Relaxed structures from a DFT study of one Cr atom on free-standing monolayer 1H-WS2 with O in place of one S of the upper face

They can include metastable forms and reference structures, such as a clean host or a free molecule. Learned potentials proposed many of the starting structures, and made any amorphous part.

A slab (CrOS53W27, net moment 4 μB), relaxed in r2SCAN+rVV10:
82
Lattice="14.2655 8.2362 0 -14.2655 8.2362 0 0 0 17" pbc="T T F"
S -0.001 16.463 6.198
S -1.6 2.737 6.314
S 1.598 2.737 6.314
S -0.001 5.49 6.34
S 9.509 5.489 6.346
S -11.095 8.246 6.319
S 11.093 8.246 6.319
S -1.577 13.716 6.323
S 1.574 13.716 6.323
S 4.754 13.725 6.346
S -6.343 5.49 6.36
S -3.175 5.484 6.355
S 3.173 5.484 6.354
S 6.341 5.49 6.36
S -7.927 8.238 6.356
S -4.756 8.234 6.364
S -1.588 8.231 6.359
S 1.585 8.231 6.359
S 4.754 8.234 6.364
S 7.925 8.238 6.356
S -9.504 10.981 6.35
S -6.337 10.98 6.361
S -3.164 10.977 6.358
S -0.001 10.97 6.354
S 3.161 10.977 6.358
S 6.335 10.98 6.361
S 9.501 10.982 6.35
W -1.529 0.884 7.831
W 1.527 0.884 7.831
W -0.001 14.699 7.832
W -3.167 3.642 7.906
W -0.001 3.638 7.88
W 3.165 3.642 7.906
W 6.34 3.659 7.921
W -7.934 6.408 7.918
W -4.755 6.4 7.924
W -1.585 6.393 7.915
W 1.583 6.393 7.915
W 4.753 6.4 7.924
W 7.932 6.408 7.918
W 11.111 6.414 7.891
W -6.344 9.149 7.925
W -3.169 9.149 7.925
W -0.001 9.143 7.921
W 3.166 9.149 7.925
W 6.342 9.149 7.925
W -9.525 9.153 7.907
W 9.523 9.153 7.907
W -4.747 11.899 7.918
W -1.576 11.904 7.91
W 1.574 11.904 7.91
W 4.745 11.899 7.918
W 7.923 11.895 7.922
W 3.152 14.65 7.891
O -0.001 0.009 8.974
S -1.553 2.681 9.442
S 1.551 2.681 9.442
S -11.174 8.243 9.448
S 11.172 8.243 9.448
S -9.532 5.502 9.472
S -6.347 5.49 9.484
S -3.164 5.468 9.479
S -0.001 5.457 9.465
S 3.162 5.468 9.478
S 6.345 5.49 9.484
S 9.53 5.503 9.471
S -7.945 8.238 9.481
S -4.757 8.232 9.488
S -1.584 8.223 9.484
S 1.582 8.223 9.484
S 4.754 8.232 9.488
S 7.943 8.238 9.481
S -9.521 10.974 9.477
S -6.336 10.984 9.484
S -3.16 10.991 9.483
S -0.001 10.985 9.482
S 3.158 10.991 9.483
S 6.334 10.984 9.484
S 9.518 10.974 9.478
S -1.56 13.789 9.48
S 1.558 13.789 9.48
Cr -0.002 15.3 10.802

A slab (CrOS53W27, net moment 4 μB), relaxed in r2SCAN+rVV10:
82
Lattice="14.2655 8.2362 0 -14.2655 8.2362 0 0 0 17" pbc="T T F"
S 14.258 8.233 6.176
S -1.601 2.735 6.296
S 1.596 2.739 6.293
S 4.76 2.749 6.329
S -6.346 5.492 6.336
S -3.177 5.481 6.334
S -0.003 5.489 6.32
S 3.171 5.487 6.333
S 6.341 5.492 6.341
S 9.51 5.491 6.332
S -11.096 8.25 6.293
S -7.929 8.24 6.333
S -4.759 8.233 6.341
S -1.591 8.23 6.337
S 1.583 8.231 6.336
S 4.75 8.235 6.341
S 7.92 8.239 6.333
S 11.09 8.241 6.305
S -6.339 10.982 6.341
S -3.171 10.976 6.333
S -0.005 10.971 6.327
S 3.158 10.981 6.334
S 6.331 10.981 6.337
S 9.498 10.983 6.327
S -1.583 13.721 6.305
S 1.568 13.719 6.296
S 4.751 13.726 6.32
W 1.528 0.883 7.806
W 12.732 9.119 7.814
W -0.002 14.703 7.814
W -3.17 3.639 7.887
W -0.002 3.637 7.862
W 3.163 3.646 7.885
W 6.338 3.66 7.901
W -7.938 6.409 7.894
W -4.759 6.4 7.902
W -1.588 6.393 7.894
W 1.581 6.395 7.894
W 4.751 6.402 7.903
W 7.93 6.412 7.9
W 11.111 6.416 7.883
W -3.172 9.149 7.902
W -0.003 9.145 7.897
W -9.527 9.153 7.885
W -6.346 9.15 7.903
W 3.163 9.152 7.902
W 6.337 9.151 7.902
W 9.515 9.153 7.879
W -4.748 11.899 7.9
W -1.581 11.901 7.879
W 1.567 11.908 7.887
W 4.742 11.902 7.894
W 7.918 11.898 7.897
W 3.149 14.652 7.862
O 0.001 0.001 8.947
S -1.553 2.682 9.428
S 1.552 2.678 9.42
S -0.003 5.458 9.445
S -11.171 8.242 9.42
S 4.725 13.741 9.445
S 1.546 13.787 9.429
S 4.742 2.738 9.455
S -6.352 5.492 9.461
S -3.167 5.468 9.457
S 3.159 5.471 9.458
S 6.342 5.492 9.464
S 9.527 5.501 9.457
S -7.948 8.237 9.458
S -4.759 8.232 9.466
S -1.586 8.224 9.46
S 1.58 8.226 9.462
S 4.749 8.235 9.466
S 7.938 8.242 9.461
S 11.172 8.237 9.459
S -6.338 10.984 9.464
S -3.159 10.991 9.461
S -0.007 10.988 9.455
S 3.151 10.996 9.457
S 6.329 10.987 9.46
S 9.512 10.974 9.455
S -1.546 13.794 9.459
Cr 13.311 7.688 10.824

A slab (CrOS53W27, net moment 4 μB), relaxed in r2SCAN+rVV10:
82
Lattice="14.2655 8.2362 0 -14.2655 8.2362 0 0 0 17" pbc="T T F"
S 14.264 8.235 6.022
S -1.587 2.744 6.181
S 1.585 2.744 6.181
S -4.756 2.753 6.197
S 4.754 2.753 6.197
S -9.51 5.489 6.181
S -6.342 5.495 6.202
S -3.173 5.488 6.205
S -0.001 5.485 6.205
S 3.171 5.488 6.205
S 6.34 5.495 6.202
S 9.507 5.489 6.181
S -7.934 8.242 6.197
S -4.759 8.236 6.206
S -1.59 8.229 6.206
S 1.588 8.229 6.206
S 4.757 8.236 6.206
S 7.931 8.242 6.198
S -11.103 8.251 6.161
S 11.101 8.251 6.161
S -6.342 10.982 6.2
S -3.168 10.979 6.195
S -0.001 10.97 6.191
S 3.166 10.979 6.195
S 6.34 10.982 6.2
S -1.575 13.717 6.155
S 1.572 13.717 6.155
W -12.749 9.108 7.679
W 12.746 9.108 7.68
W -1.577 11.907 7.747
W 1.574 11.907 7.747
W -3.154 14.648 7.723
W 3.151 14.648 7.723
W -0.001 14.706 7.672
W -0.001 3.643 7.753
W -6.343 3.663 7.764
W -3.166 3.651 7.759
W 3.164 3.651 7.759
W 6.341 3.663 7.764
W -7.937 6.41 7.757
W -4.76 6.405 7.768
W -1.589 6.398 7.768
W 1.587 6.398 7.768
W 4.758 6.405 7.768
W 7.935 6.41 7.757
W -0.001 9.148 7.765
W -9.532 9.155 7.752
W -6.348 9.154 7.765
W -3.173 9.155 7.767
W 3.17 9.155 7.767
W 6.346 9.154 7.765
W 9.53 9.155 7.752
W -4.75 11.902 7.756
W 4.748 11.902 7.756
O -0.001 16.459 8.761
S -1.579 2.664 9.326
S 1.577 2.664 9.326
S -6.353 5.495 9.327
S -3.173 5.478 9.334
S 3.171 5.478 9.335
S 6.351 5.495 9.327
S -11.166 8.233 9.285
S -7.949 8.239 9.321
S -4.762 8.24 9.33
S -1.588 8.238 9.331
S 1.586 8.238 9.331
S 4.759 8.24 9.33
S 7.947 8.239 9.321
S 11.163 8.233 9.286
S -9.516 10.975 9.323
S -6.336 10.987 9.325
S -3.16 10.999 9.32
S -0.001 10.994 9.317
S 3.158 10.999 9.32
S 6.334 10.988 9.325
S 9.514 10.975 9.323
S -4.729 13.74 9.308
S 4.727 13.74 9.308
S -1.545 13.782 9.28
S 1.543 13.782 9.28
S -0.001 5.492 9.355
Cr -0.001 3.617 10.978

A slab (CrOS53W27, net moment 4 μB), relaxed in r2SCAN+rVV10:
82
Lattice="14.2655 8.2362 0 -14.2655 8.2362 0 0 0 17" pbc="T T F"
S -0.001 0.011 6.18
S -4.764 2.76 6.332
S -1.593 2.752 6.309
S 1.591 2.752 6.309
S 4.761 2.76 6.332
S -9.512 5.499 6.325
S -6.344 5.503 6.342
S -3.176 5.498 6.338
S -0.001 5.495 6.336
S 3.174 5.498 6.338
S 6.342 5.503 6.342
S 9.509 5.499 6.325
S -4.757 8.246 6.346
S -1.587 8.239 6.346
S 1.585 8.239 6.346
S 4.755 8.245 6.346
S -11.097 8.26 6.301
S -7.931 8.251 6.339
S 7.929 8.251 6.339
S 11.095 8.26 6.301
S -6.338 10.99 6.341
S -3.167 10.987 6.338
S -0.001 10.98 6.334
S 3.165 10.987 6.338
S 6.336 10.99 6.341
S -1.575 13.724 6.298
S 1.573 13.724 6.298
W -1.532 0.891 7.818
W 1.53 0.891 7.818
W -0.001 14.711 7.81
W -0.001 3.646 7.886
W -6.346 3.67 7.902
W -3.17 3.659 7.884
W 3.167 3.659 7.884
W 6.343 3.671 7.902
W -11.116 6.424 7.866
W -7.937 6.419 7.899
W -4.758 6.413 7.907
W -1.588 6.403 7.905
W 1.586 6.403 7.905
W 4.756 6.413 7.907
W 7.935 6.419 7.899
W 11.114 6.424 7.866
W -9.53 9.166 7.892
W -6.345 9.162 7.907
W -3.17 9.162 7.908
W -0.001 9.157 7.906
W 3.167 9.162 7.908
W 6.343 9.162 7.907
W 9.528 9.166 7.892
W -4.748 11.91 7.898
W -1.577 11.914 7.889
W 1.574 11.914 7.889
W 4.746 11.91 7.898
O -0.001 0.002 8.95
S -9.539 5.514 9.45
S 9.536 5.514 9.45
S -11.169 8.245 9.433
S 11.167 8.245 9.433
S -1.544 13.793 9.425
S 1.542 13.793 9.425
S -1.547 2.682 9.464
S 1.545 2.682 9.464
S -4.748 2.752 9.46
S 4.746 2.752 9.46
S -6.351 5.502 9.465
S -3.169 5.481 9.466
S -0.001 5.475 9.462
S 3.167 5.481 9.466
S 6.349 5.502 9.465
S -7.948 8.249 9.462
S -4.758 8.246 9.471
S -1.586 8.238 9.469
S 1.584 8.238 9.469
S 4.756 8.246 9.471
S 7.946 8.249 9.462
S -6.335 10.996 9.466
S -3.159 11.005 9.463
S -0.001 11.001 9.46
S 3.157 11.005 9.463
S 6.333 10.996 9.466
Cr -0.001 1.111 10.82

A slab (CrOS53W27, net moment 4 μB), relaxed in r2SCAN+rVV10:
82
Lattice="14.2655 8.2362 0 -14.2655 8.2362 0 0 0 17" pbc="T T F"
Cr -1.653 0.953 6.044
S -14.237 8.219 7.585
S -1.6 2.769 7.738
S 11.067 8.236 7.738
S 1.606 2.744 7.769
S -4.772 2.755 7.803
S 4.764 2.751 7.816
S -9.508 5.489 7.809
S -6.346 5.496 7.826
S -3.177 5.496 7.817
S 0.003 5.5 7.805
S 3.176 5.491 7.822
S 6.34 5.493 7.828
S -11.086 8.248 7.774
S -7.926 8.24 7.823
S -4.758 8.237 7.833
S -1.587 8.235 7.828
S 1.587 8.236 7.828
S 4.752 8.237 7.833
S 7.916 8.238 7.817
S -6.34 10.979 7.828
S -3.168 10.975 7.822
S 0 10.97 7.816
S 3.166 10.979 7.823
S 6.333 10.983 7.826
S -4.762 13.718 7.805
S -1.574 13.708 7.769
S 1.579 13.712 7.774
W -1.531 0.883 9.264
W 1.528 0.883 9.282
W 0.004 3.638 9.338
W -11.116 6.417 9.343
W -3.149 14.649 9.338
W -0.001 14.706 9.282
W -3.17 3.645 9.362
W 3.166 3.647 9.371
W -6.346 3.663 9.386
W 6.341 3.661 9.39
W -7.936 6.41 9.384
W -4.758 6.403 9.391
W -1.584 6.394 9.38
W 1.586 6.399 9.383
W 4.755 6.404 9.393
W 7.935 6.41 9.38
W -0.001 9.149 9.39
W -9.527 9.154 9.372
W -6.345 9.152 9.394
W -3.169 9.152 9.393
W 3.166 9.154 9.394
W 6.341 9.154 9.391
W 9.523 9.158 9.362
W -4.749 11.899 9.383
W -1.576 11.906 9.371
W 1.574 11.909 9.372
W 4.745 11.903 9.384
O -0.006 0.003 10.343
S -4.743 2.738 10.934
S -1.556 2.669 10.883
S 1.55 2.678 10.896
S 4.742 2.739 10.943
S -9.543 5.509 10.933
S -3.164 5.465 10.941
S 0 5.452 10.929
S 3.163 5.471 10.947
S 9.544 5.509 10.929
S -11.176 8.245 10.899
S -7.949 8.24 10.948
S 7.95 8.243 10.941
S 11.175 8.248 10.883
S -3.157 10.997 10.947
S -0.002 10.995 10.943
S 3.155 11 10.948
S -1.544 13.79 10.896
S 1.536 13.791 10.899
S -6.35 5.492 10.951
S 6.35 5.495 10.951
S -4.756 8.234 10.956
S -1.584 8.225 10.951
S 1.582 8.229 10.953
S 4.756 8.237 10.956
S -6.336 10.987 10.953
S 6.334 10.989 10.951

A slab (CrOS53W27, net moment 4 μB), relaxed in r2SCAN+rVV10:
82
Lattice="14.2655 8.2362 0 -14.2655 8.2362 0 0 0 17" pbc="T T F"
S 0.008 0.005 5.944
S -4.764 2.749 6.106
S -1.599 2.742 6.073
S 1.601 2.736 6.092
S 4.753 2.745 6.126
S -6.348 5.496 6.121
S -3.178 5.491 6.113
S -0.004 5.494 6.102
S 3.171 5.477 6.128
S 6.342 5.492 6.119
S 9.51 5.491 6.099
S -7.937 8.244 6.127
S -4.763 8.24 6.125
S -1.59 8.236 6.116
S 1.585 8.228 6.121
S 4.754 8.228 6.126
S 7.928 8.24 6.111
S -11.096 8.256 6.092
S 11.099 8.252 6.074
S -6.339 10.983 6.119
S -3.166 10.982 6.111
S -0.001 10.973 6.106
S 3.166 10.975 6.113
S 6.337 10.978 6.116
S -1.57 13.723 6.074
S 1.575 13.717 6.073
S 4.755 13.723 6.102
W -1.524 0.884 7.592
W 1.523 0.88 7.612
W -0.009 3.644 7.636
W 11.114 6.417 7.638
W 3.151 14.643 7.636
W 0.003 14.712 7.592
W -3.169 3.647 7.663
W 3.163 3.643 7.69
W 6.345 3.664 7.676
W -7.94 6.408 7.681
W -4.758 6.404 7.683
W -1.589 6.401 7.674
W 1.579 6.393 7.682
W 4.756 6.397 7.689
W 7.937 6.412 7.673
W -0.002 9.15 7.678
W 6.344 9.15 7.682
W -9.53 9.155 7.69
W -6.348 9.157 7.689
W -3.17 9.156 7.682
W 3.167 9.15 7.683
W 9.527 9.154 7.663
W -4.745 11.905 7.673
W -1.575 11.911 7.663
W 1.573 11.905 7.664
W 4.748 11.897 7.674
W 7.922 11.896 7.678
O 14.26 8.234 8.68
S -1.563 2.684 9.2
S 1.545 2.678 9.235
S -6.349 5.49 9.243
S -3.167 5.474 9.237
S -0.011 5.462 9.229
S 6.355 5.495 9.246
S 9.541 5.509 9.224
S -11.173 8.236 9.234
S -4.756 8.238 9.246
S -1.586 8.232 9.242
S 1.58 8.23 9.243
S 4.756 8.235 9.247
S 7.947 8.241 9.237
S 11.168 8.243 9.197
S -6.33 10.993 9.246
S -3.156 10.999 9.237
S -0.002 10.993 9.233
S 3.156 10.993 9.237
S 6.336 10.983 9.242
S 9.519 10.975 9.233
S 4.725 13.733 9.229
S -1.543 13.788 9.197
S 1.543 13.778 9.2
S 4.746 2.74 9.274
S 3.16 5.479 9.255
S -7.941 8.234 9.254
Cr 3.161 1.83 11.056

A slab (CrOS53W27), relaxed in r2SCAN+rVV10:
82
Lattice="14.2655 8.2362 0 -14.2655 8.2362 0 0 0 17" pbc="T T F"
S 3.184 5.755 6.707
S 14.084 8.139 6.768
S -4.756 2.76 6.938
S 6.389 5.523 6.875
S -7.805 8.184 6.916
S 11.016 8.224 6.888
S 1.576 8.284 6.926
S 7.919 8.27 6.901
S 4.782 8.359 6.874
S -9.365 10.943 6.932
S -3.154 10.935 6.934
S -6.284 10.962 6.931
S 0.004 10.979 6.931
S 3.171 11.039 6.929
S 6.348 11.049 6.929
S -4.761 13.696 6.898
S -1.63 13.651 6.886
S 1.584 13.749 6.935
S -1.591 2.72 6.978
S 0.022 5.417 6.989
S -6.309 5.498 6.973
S -3.135 5.476 6.976
S -9.519 5.554 6.976
S -4.698 8.208 6.964
S -1.553 8.2 6.959
S 1.614 2.697 7.151
S -11.114 8.381 7.159
W 3.395 4.053 8.307
W 4.803 6.526 8.411
W -0.103 14.608 8.437
W -3.18 3.632 8.525
W -6.329 3.668 8.515
W -7.888 6.41 8.548
W -4.714 6.393 8.539
W -1.538 6.38 8.538
W 1.631 6.438 8.464
W 7.939 6.428 8.455
W 12.595 9.047 8.457
W -6.271 9.131 8.53
W -3.127 9.128 8.523
W 0.011 9.164 8.507
W 3.184 9.201 8.473
W 6.35 9.208 8.472
W 9.485 9.151 8.485
W -7.857 11.931 8.459
W -4.726 11.88 8.492
W -1.592 11.869 8.494
W 1.569 11.919 8.496
W 4.758 11.937 8.507
W -3.2 14.617 8.456
W 1.135 0.655 8.557
W -0.045 3.597 8.612
W -9.224 9.062 8.577
W 3.143 14.65 8.552
Cr 2.98 1.971 8.892
O -0.292 16.265 9.638
S 6.354 5.548 10.003
S 9.503 5.491 10.033
S 3.252 5.616 10.03
S 7.91 8.245 10.038
S 11.05 8.185 10.049
S 1.614 8.258 10.042
S 4.778 8.299 10.027
S -1.628 13.711 10.042
S -1.662 2.635 10.087
S 4.774 2.815 10.064
S -9.523 5.503 10.094
S -6.305 5.471 10.099
S -3.132 5.463 10.098
S 0.07 5.466 10.091
S -4.689 8.225 10.1
S -1.539 8.221 10.09
S -6.312 11.005 10.059
S -3.155 10.968 10.074
S 0.004 10.99 10.068
S 3.164 11.011 10.055
S 6.338 11.006 10.066
S 9.497 10.96 10.077
S 1.505 13.752 10.058
S -11.19 8.215 10.157
S -7.771 8.191 10.188
S 1.246 2.358 10.293

A slab (CrOS53W27), relaxed in r2SCAN+rVV10:
82
Lattice="14.2655 8.2362 0 -14.2655 8.2362 0 0 0 17" pbc="T T F"
S 1.195 3.122 5.921
Cr 2.209 2.223 7.441
S 0.027 0.022 7.775
S -4.741 2.743 7.883
S -1.532 2.726 7.86
S 4.697 2.775 7.895
S -6.34 5.493 7.889
S -3.154 5.479 7.881
S 0.045 5.451 7.894
S 3.167 5.47 7.932
S 6.335 5.497 7.916
S 9.511 5.49 7.888
S -4.751 8.234 7.894
S -1.569 8.22 7.896
S 1.595 8.219 7.916
S 4.755 8.228 7.919
S 7.932 8.237 7.9
S 11.11 8.247 7.864
S -11.117 8.285 7.869
S -7.942 8.253 7.898
S -6.348 10.986 7.898
S -3.161 10.977 7.894
S 0.006 10.97 7.9
S 3.166 10.975 7.905
S 6.343 10.978 7.899
S -1.568 13.721 7.868
S 1.564 13.718 7.878
S 4.746 13.729 7.888
W -1.518 0.882 9.389
W -3.137 3.641 9.435
W 0.094 3.59 9.411
W -7.934 6.413 9.449
W -4.744 6.397 9.449
W -1.566 6.376 9.449
W 9.536 9.152 9.447
W -3.15 14.648 9.432
W -0.008 14.7 9.402
W 3.143 14.652 9.44
W -6.328 3.66 9.451
W 3.156 3.678 9.525
W 6.337 3.662 9.472
W 1.593 6.38 9.479
W 4.756 6.404 9.492
W 7.937 6.408 9.464
W -12.754 9.078 9.513
W -3.16 9.143 9.456
W 0.005 9.141 9.466
W -9.537 9.168 9.468
W -6.342 9.154 9.456
W 3.173 9.151 9.479
W 6.351 9.153 9.469
W -4.748 11.897 9.454
W -1.574 11.903 9.453
W 1.578 11.905 9.46
W 4.753 11.9 9.457
O 14.213 8.212 10.513
S -4.723 2.744 11.005
S -1.51 2.701 10.971
S 1.575 2.671 11.047
S 0.004 5.404 11.002
S -9.532 5.503 11.007
S -6.338 5.493 11.01
S -3.151 5.463 11.005
S 6.358 5.487 11.037
S -11.118 8.218 11.04
S -7.938 8.241 11.013
S -4.75 8.228 11.014
S -1.579 8.209 11.018
S 1.582 8.227 11.036
S 4.766 8.248 11.043
S 7.955 8.242 11.023
S 11.166 8.243 10.989
S -6.333 10.982 11.022
S -3.159 10.983 11.016
S -0.001 10.985 11.023
S 3.167 10.998 11.029
S 6.351 10.992 11.02
S -4.727 13.734 11.012
S -1.555 13.769 10.997
S 1.549 13.776 11.002
S 3.167 5.504 11.079
S -9.51 10.976 11.05

A slab (CrOS53W27), relaxed in r2SCAN+rVV10:
82
Lattice="14.2655 8.2362 0 -14.2655 8.2362 0 0 0 17" pbc="T T F"
S 1.59 2.926 6.62
S -1.624 2.725 6.784
S -4.771 2.768 6.816
S -6.319 5.502 6.84
S -3.144 5.504 6.824
S 0 5.528 6.813
S 3.172 5.521 6.82
S 6.307 5.515 6.815
S 9.471 5.496 6.8
S -4.707 8.241 6.823
S 11.039 8.246 6.797
S 14.205 8.233 6.784
S 7.876 8.257 6.81
S -9.473 10.966 6.817
S -6.33 10.996 6.812
S -3.147 10.996 6.842
S -1.613 13.724 6.816
S -9.499 5.513 6.91
S -10.939 8.197 6.85
S -7.87 8.235 6.857
S -1.542 8.273 6.852
S 1.588 8.287 6.875
S 4.711 8.282 6.858
S 6.313 11.01 6.862
S 0.049 11.061 6.916
S 3.119 11.071 6.929
S 1.589 13.893 7.053
Cr 1.66 1.021 7.837
W -0.015 3.63 8.308
W 3.178 3.633 8.328
W -6.33 3.673 8.402
W -3.163 3.66 8.377
W 6.345 3.683 8.378
W -7.865 6.403 8.438
W -4.719 6.411 8.393
W -1.567 6.418 8.396
W 1.585 6.412 8.396
W 4.737 6.425 8.398
W 7.894 6.422 8.371
W 11.04 6.404 8.372
W 12.615 9.13 8.365
W -9.419 9.167 8.446
W -6.28 9.167 8.383
W -3.144 9.163 8.402
W 0.011 9.192 8.447
W 6.32 9.165 8.406
W 9.466 9.162 8.367
W -4.762 11.914 8.379
W -1.598 11.927 8.432
W 3.154 9.196 8.453
W 4.763 11.918 8.462
W 1.571 12.005 8.516
W -0.232 14.717 8.498
W -10.924 6.488 8.605
S 1.556 2.448 9.705
O 13.734 8.078 9.74
W -12.827 8.234 9.783
S -4.744 2.745 9.944
S -1.565 2.707 9.918
S 4.764 2.784 9.946
S 0.013 5.433 9.923
S 3.154 5.444 9.931
S 6.327 5.507 9.947
S 9.462 5.505 9.939
S 7.905 8.24 9.946
S 11.017 8.247 9.927
S -6.332 11.005 9.943
S -6.273 5.489 9.979
S -3.14 5.483 9.954
S -4.712 8.242 9.957
S -1.573 8.24 9.979
S 1.582 8.231 9.995
S 4.745 8.245 9.982
S -7.785 8.261 9.972
S -3.193 10.99 9.964
S -0.02 11.03 10.026
S 3.161 11.03 10.04
S 6.369 10.976 9.984
S -1.729 13.721 10.026
S -9.374 5.447 10.064
S 1.525 13.962 10.12
S -10.576 8.133 10.38

A slab (CrOS53W27), relaxed in r2SCAN+rVV10:
82
Lattice="14.2655 8.2362 0 -14.2655 8.2362 0 0 0 17" pbc="T T F"
S -0.004 15.862 5.856
Cr 0 0.797 7.333
S -1.555 2.668 7.966
S 1.553 2.668 7.966
S -9.521 5.511 7.989
S -6.345 5.5 7.995
S -3.168 5.475 7.991
S -0.001 5.469 7.989
S 3.166 5.474 7.991
S 6.343 5.499 7.995
S 9.519 5.511 7.988
S -7.94 8.249 8
S -4.755 8.245 7.992
S -1.586 8.24 7.983
S 1.584 8.24 7.983
S 4.753 8.245 7.992
S 7.937 8.249 7.999
S -11.137 8.263 8.002
S 11.134 8.263 8.001
S -9.509 10.98 7.999
S -6.339 10.991 7.994
S -3.161 11.008 7.982
S -0.001 11.003 7.971
S 3.159 11.008 7.982
S 6.337 10.991 7.994
S 9.507 10.981 7.999
S -1.56 13.793 7.959
S 1.558 13.794 7.959
W -11.122 6.436 9.543
W -1.584 6.4 9.544
W 1.582 6.4 9.544
W 11.12 6.436 9.542
W -3.163 9.17 9.546
W -0.001 9.166 9.54
W 3.161 9.17 9.546
W -4.746 11.914 9.548
W -1.567 11.943 9.532
W 1.565 11.943 9.532
W 4.744 11.915 9.549
W -0.001 14.823 9.456
W -3.158 3.635 9.554
W -0.001 3.625 9.557
W 3.156 3.634 9.554
W -6.342 3.669 9.558
W 6.339 3.668 9.558
W -7.933 6.418 9.558
W -4.751 6.407 9.552
W 4.749 6.408 9.552
W 7.931 6.418 9.557
W -12.736 9.102 9.581
W 12.734 9.102 9.581
W -9.528 9.16 9.568
W -6.342 9.16 9.557
W 6.34 9.16 9.557
W 9.526 9.16 9.568
O -0.002 0.023 10.645
S -1.559 2.709 11.136
S 1.557 2.71 11.136
S -4.746 2.755 11.122
S 4.744 2.755 11.122
S -9.534 5.507 11.11
S -6.341 5.501 11.118
S -3.163 5.475 11.109
S -0.001 5.476 11.103
S 3.161 5.475 11.109
S 6.339 5.501 11.118
S 9.532 5.507 11.109
S -11.131 8.23 11.144
S -7.931 8.246 11.124
S -4.745 8.246 11.111
S -1.581 8.243 11.104
S 1.579 8.243 11.103
S 4.743 8.246 11.111
S 7.928 8.245 11.124
S 11.128 8.23 11.143
S -6.332 10.994 11.116
S -3.146 11.016 11.103
S -0.001 11.014 11.095
S 3.144 11.016 11.103
S 6.33 10.994 11.116
S -1.508 13.822 11.071
S 1.506 13.822 11.071

A slab (CrOS53W27), relaxed in r2SCAN+rVV10:
82
Lattice="14.2655 8.2362 0 -14.2655 8.2362 0 0 0 17" pbc="T T F"
S 14.196 8.207 5.892
S 1.622 2.722 6.052
S 6.357 5.482 6.15
S 3.164 5.576 6.062
S -11.076 8.233 6.096
S 11.084 8.255 6.117
S -9.47 10.961 6.117
S -4.763 13.71 6.149
S -1.598 13.691 6.098
S 1.594 13.71 6.104
S -4.732 2.762 6.192
S -1.539 2.76 6.15
S 0.006 5.438 6.172
S -9.511 5.5 6.18
S -6.331 5.497 6.213
S -3.158 5.476 6.21
S -7.923 8.233 6.196
S -4.756 8.223 6.215
S -1.586 8.208 6.195
S 7.936 8.249 6.167
S 1.578 8.251 6.158
S 4.77 8.274 6.153
S -6.348 10.977 6.193
S -3.178 10.956 6.18
S -0.002 10.967 6.159
S 3.18 10.996 6.165
S 6.357 11.004 6.19
W -12.775 9.067 7.539
W -1.514 0.872 7.615
W 3.199 3.711 7.582
W -0.008 14.688 7.585
W 0.124 3.571 7.711
W 6.312 3.668 7.729
W -11.14 6.437 7.694
W 1.591 6.398 7.696
W 4.763 6.421 7.683
W 7.935 6.408 7.719
W 0.003 9.147 7.736
W -9.545 9.155 7.722
W 3.171 9.163 7.721
W 6.352 9.162 7.735
W 9.537 9.153 7.726
W -4.753 11.897 7.74
W -1.581 11.901 7.712
W 1.577 11.911 7.711
W 4.751 11.909 7.745
W -3.156 14.647 7.676
W -3.12 3.634 7.752
W -6.323 3.662 7.765
W -7.938 6.413 7.763
W -4.742 6.395 7.779
W -1.558 6.37 7.756
W -3.162 9.141 7.762
W -6.352 9.153 7.767
O 0.007 16.442 8.649
S 3.175 5.48 9.218
S 11.187 8.235 9.238
S -1.541 13.789 9.223
S 1.518 13.793 9.233
S -1.449 2.642 9.255
S -4.713 2.726 9.312
S 4.639 2.727 9.316
S 0.071 5.402 9.279
S -6.345 5.49 9.332
S -3.131 5.455 9.328
S 6.329 5.509 9.274
S 9.538 5.512 9.274
S -7.964 8.25 9.313
S -4.753 8.238 9.332
S -1.56 8.215 9.315
S 1.594 8.221 9.279
S 4.755 8.232 9.276
S 7.948 8.235 9.289
S -11.214 8.326 9.302
S -6.361 11.003 9.307
S -3.155 10.997 9.302
S 0.001 10.997 9.283
S 3.152 10.995 9.29
S 6.34 10.984 9.311
S 4.701 13.756 9.294
Cr 2.262 2.304 9.406
S 1.328 2.756 11.108

A slab (CrOS53W27, net moment 4 μB), relaxed in r2SCAN+rVV10:
82
Lattice="14.2655 8.2362 0 -14.2655 8.2362 0 0 0 17" pbc="T T F"
Cr 1.653 0.963 6.045
S 14.239 8.23 7.584
S 1.602 2.78 7.737
S -11.065 8.247 7.737
S -4.762 2.761 7.815
S -1.604 2.755 7.768
S 4.774 2.765 7.802
S -9.501 5.493 7.803
S -6.338 5.503 7.826
S -3.173 5.502 7.82
S -0.001 5.511 7.803
S 3.179 5.507 7.815
S 6.348 5.506 7.824
S 9.511 5.5 7.807
S -7.914 8.249 7.815
S -4.75 8.247 7.831
S -1.584 8.247 7.826
S 1.59 8.245 7.826
S 4.76 8.248 7.832
S 7.929 8.251 7.822
S 11.089 8.259 7.773
S -6.33 10.994 7.824
S -3.163 10.99 7.821
S 0.003 10.98 7.814
S 3.17 10.986 7.82
S 6.342 10.99 7.827
S -1.576 13.723 7.772
S 1.577 13.719 7.767
W -1.526 0.893 9.281
W 1.533 0.894 9.263
W -0.001 3.648 9.337
W -11.114 6.424 9.337
W 11.118 6.428 9.341
W 0.004 14.717 9.28
W -6.339 3.672 9.388
W -3.164 3.658 9.37
W 3.172 3.655 9.361
W 6.348 3.674 9.384
W -7.933 6.421 9.378
W -4.752 6.414 9.391
W -1.583 6.409 9.382
W 1.587 6.405 9.379
W 4.76 6.413 9.389
W 7.939 6.421 9.383
W -9.521 9.168 9.36
W -6.339 9.165 9.389
W -3.164 9.165 9.392
W 0.003 9.159 9.388
W 3.171 9.163 9.392
W 6.348 9.163 9.393
W 9.529 9.165 9.371
W -4.743 11.914 9.382
W -1.571 11.919 9.37
W 1.578 11.916 9.37
W 4.751 11.91 9.382
O 0.009 0.014 10.341
S -4.74 2.75 10.941
S -1.548 2.688 10.895
S 1.559 2.679 10.882
S 4.746 2.748 10.933
S -9.541 5.519 10.927
S -6.348 5.505 10.949
S -3.161 5.481 10.945
S 0.002 5.463 10.927
S 3.167 5.475 10.94
S 6.353 5.502 10.949
S 9.546 5.52 10.931
S 1.586 8.235 10.95
S -11.173 8.259 10.882
S -7.947 8.254 10.939
S 7.952 8.25 10.947
S 11.178 8.256 10.898
S -6.331 10.999 10.949
S -3.152 11.01 10.946
S 0.004 11.006 10.941
S 3.159 11.008 10.945
S -1.534 13.801 10.897
S 1.547 13.8 10.895
S -4.753 8.248 10.954
S -1.58 8.239 10.951
S 4.759 8.245 10.955
S 6.338 10.998 10.952
